Relaxed structures: P4/nmm LiOH(001) on P21/m HfS3(001)

3 cells of LiOH(001) on 2 of HfS3(001), with [100] along [010]; the film is strained by +2.5% and −3.1% in the plane and +0.6% along its normal. The learned potential PET-MAD placed the film on the substrate, for up to three pairs of terminations. DFT then relaxed up to 6 Å on each side of the interface, with the rest of the substrate held and the rest of the film rigid, and the same atoms of each slab alone.

The interface (30 H, 12 Hf, 30 Li, 30 O and 36 S atoms), relaxed in r2SCAN+rVV10:
138
Lattice="3.5909 0 0 0 10.1914 0 0 0 60.48" pbc="T T F"
S 0.899 4.937 7.45
S 0.899 10.032 7.45
S 0.893 1.917 7.46
S 0.893 7.012 7.46
Hf 2.691 0.877 9.009
Hf 2.691 5.973 9.009
S 2.692 3.425 9.909
S 2.692 8.521 9.909
S 0.897 0.874 10.857
S 0.897 5.97 10.857
Hf 0.898 3.423 11.754
Hf 0.898 8.519 11.754
S 2.693 2.38 13.3
S 2.693 4.452 13.315
S 2.693 7.475 13.3
S 2.693 9.548 13.315
S 0.898 1.025 16.357
S 0.898 3.098 16.373
S 0.898 6.12 16.357
S 0.898 8.193 16.373
Hf 2.693 2.054 17.918
Hf 2.693 7.149 17.918
S 2.693 4.603 18.819
S 2.693 9.698 18.819
S 0.898 2.053 19.771
S 0.898 7.149 19.771
Hf 0.898 4.602 20.673
Hf 0.898 9.698 20.673
S 2.693 0.535 22.234
S 2.693 3.558 22.218
S 2.693 5.631 22.234
S 2.693 8.654 22.218
S 0.898 2.203 25.276
S 0.898 4.276 25.291
S 0.898 7.299 25.276
S 0.898 9.372 25.291
Hf 2.693 3.232 26.837
Hf 2.693 8.328 26.837
S 2.693 0.687 27.734
S 2.693 5.779 27.735
S 0.898 3.232 28.692
S 0.898 8.328 28.687
Hf 0.897 0.689 29.587
Hf 0.897 5.777 29.587
S 2.692 6.828 31.129
S 2.693 9.827 31.128
S 2.692 1.716 31.156
S 2.693 4.748 31.155
H 0.892 3.233 32.976
H 0.89 6.812 33.109
H 0.89 9.836 33.107
O 0.892 3.23 33.934
O 0.89 6.662 34.055
O 0.89 9.986 34.053
Li 2.686 3.229 34.711
Li 0.894 1.535 34.843
Li 0.894 4.923 34.846
Li 2.684 6.64 34.834
Li 2.684 10.009 34.832
Li 0.893 8.325 35.023
O 2.691 1.552 35.653
O 2.691 4.907 35.655
O 2.688 8.325 35.776
H 2.678 1.586 36.613
H 2.678 4.864 36.615
H 2.683 8.322 36.737
H 0.678 3.217 37.199
H 0.665 6.603 37.2
H 0.665 10.022 37.2
O 0.676 3.219 38.16
O 0.676 6.617 38.16
O 0.676 10.014 38.16
Li 2.472 3.219 38.969
Li 2.472 6.617 38.969
Li 2.472 10.014 38.969
Li 0.676 1.521 39.05
Li 0.676 4.918 39.05
Li 0.676 8.315 39.05
O 2.472 1.521 39.859
O 2.472 4.918 39.859
O 2.472 8.315 39.859
H 2.471 1.521 40.823
H 2.471 4.919 40.823
H 2.471 8.316 40.823
H 0.676 3.22 41.306
H 0.676 6.617 41.306
H 0.676 10.014 41.306
O 0.676 3.219 42.27
O 0.676 6.617 42.27
O 0.676 10.014 42.27
Li 2.472 3.219 43.079
Li 2.472 6.617 43.079
Li 2.472 10.014 43.079
Li 0.676 1.521 43.16
Li 0.676 4.918 43.16
Li 0.676 8.315 43.16
O 2.472 1.521 43.969
O 2.472 4.918 43.969
O 2.472 8.315 43.969
H 2.471 1.521 44.933
H 2.471 4.919 44.933
H 2.471 8.316 44.933
H 0.676 3.22 45.416
H 0.676 6.617 45.416
H 0.676 10.014 45.416
O 0.676 3.219 46.38
O 0.676 6.617 46.38
O 0.676 10.014 46.38
Li 2.472 3.219 47.189
Li 2.472 6.617 47.189
Li 2.472 10.014 47.189
Li 0.676 1.521 47.27
Li 0.676 4.918 47.27
Li 0.676 8.315 47.27
O 2.472 1.521 48.079
O 2.472 4.918 48.079
O 2.472 8.315 48.079
H 2.462 1.516 49.038
H 2.462 4.913 49.038
H 2.462 8.31 49.038
H 0.66 3.213 49.525
H 0.66 6.61 49.525
H 0.66 10.007 49.525
O 0.676 3.221 50.484
O 0.676 6.618 50.484
O 0.676 10.015 50.484
Li 2.47 3.22 51.279
Li 2.47 6.617 51.279
Li 2.47 10.014 51.279
Li 0.674 1.522 51.386
Li 0.674 4.919 51.386
Li 0.674 8.316 51.386
O 2.471 1.521 52.178
O 2.471 4.918 52.178
O 2.471 8.315 52.178
H 2.468 1.517 53.134
H 2.468 4.914 53.134
H 2.468 8.312 53.134

The strained slab of P4/nmm LiOH(001) alone (30 H, 30 Li and 30 O atoms), relaxed in r2SCAN+rVV10:
90
Lattice="3.5909 0 0 0 10.1914 0 0 0 33.6" pbc="T T F"
H 0.678 3.212 6.765
H 0.678 6.612 6.763
H 0.678 10.012 6.766
O 0.678 3.216 7.723
O 0.678 6.613 7.721
O 0.678 10.011 7.723
Li 2.473 3.216 8.513
Li 2.473 6.614 8.511
Li 2.473 10.011 8.514
Li 0.678 1.518 8.621
Li 0.678 4.915 8.617
Li 0.678 8.312 8.617
O 2.474 1.519 9.416
O 2.474 4.916 9.414
O 2.474 8.312 9.414
H 2.466 1.515 10.376
H 2.466 4.912 10.374
H 2.466 8.307 10.374
H 0.671 3.213 10.882
H 0.671 6.61 10.882
H 0.671 10.007 10.882
O 0.679 3.216 11.842
O 0.679 6.614 11.842
O 0.679 10.011 11.842
Li 0.679 1.518 12.732
Li 2.474 3.216 12.651
Li 0.679 4.915 12.732
Li 2.474 6.614 12.651
Li 0.679 8.312 12.732
Li 2.474 10.011 12.651
O 2.474 1.518 13.541
O 2.474 4.915 13.541
O 2.474 8.312 13.541
H 2.474 1.518 14.505
H 2.474 4.915 14.505
H 2.474 8.313 14.505
H 0.678 3.217 14.988
H 0.678 6.614 14.988
H 0.678 10.011 14.988
O 0.679 3.216 15.952
O 0.679 6.614 15.952
O 0.679 10.011 15.952
Li 0.679 1.518 16.842
Li 2.474 3.216 16.761
Li 0.679 4.915 16.842
Li 2.474 6.614 16.761
Li 0.679 8.312 16.842
Li 2.474 10.011 16.761
O 2.474 1.518 17.651
O 2.474 4.915 17.651
O 2.474 8.312 17.651
H 2.474 1.518 18.614
H 2.474 4.915 18.614
H 2.474 8.313 18.614
H 0.678 3.217 19.098
H 0.678 6.614 19.098
H 0.678 10.011 19.098
O 0.679 3.216 20.062
O 0.679 6.614 20.062
O 0.679 10.011 20.062
Li 2.474 3.216 20.87
Li 2.474 6.614 20.87
Li 2.474 10.011 20.87
Li 0.679 1.518 20.952
Li 0.679 4.915 20.952
Li 0.679 8.312 20.952
O 2.474 1.518 21.76
O 2.474 4.915 21.76
O 2.474 8.312 21.76
H 2.464 1.513 22.72
H 2.464 4.91 22.72
H 2.464 8.307 22.72
H 0.663 3.21 23.206
H 0.663 6.607 23.206
H 0.663 10.004 23.206
O 0.678 3.218 24.166
O 0.678 6.615 24.166
O 0.678 10.012 24.166
Li 2.472 3.217 24.961
Li 2.472 6.614 24.961
Li 2.472 10.011 24.961
Li 0.676 1.519 25.068
Li 0.676 4.916 25.068
Li 0.676 8.313 25.068
O 2.474 1.518 25.86
O 2.474 4.915 25.86
O 2.474 8.312 25.86
H 2.47 1.514 26.816
H 2.47 4.911 26.816
H 2.47 8.308 26.816
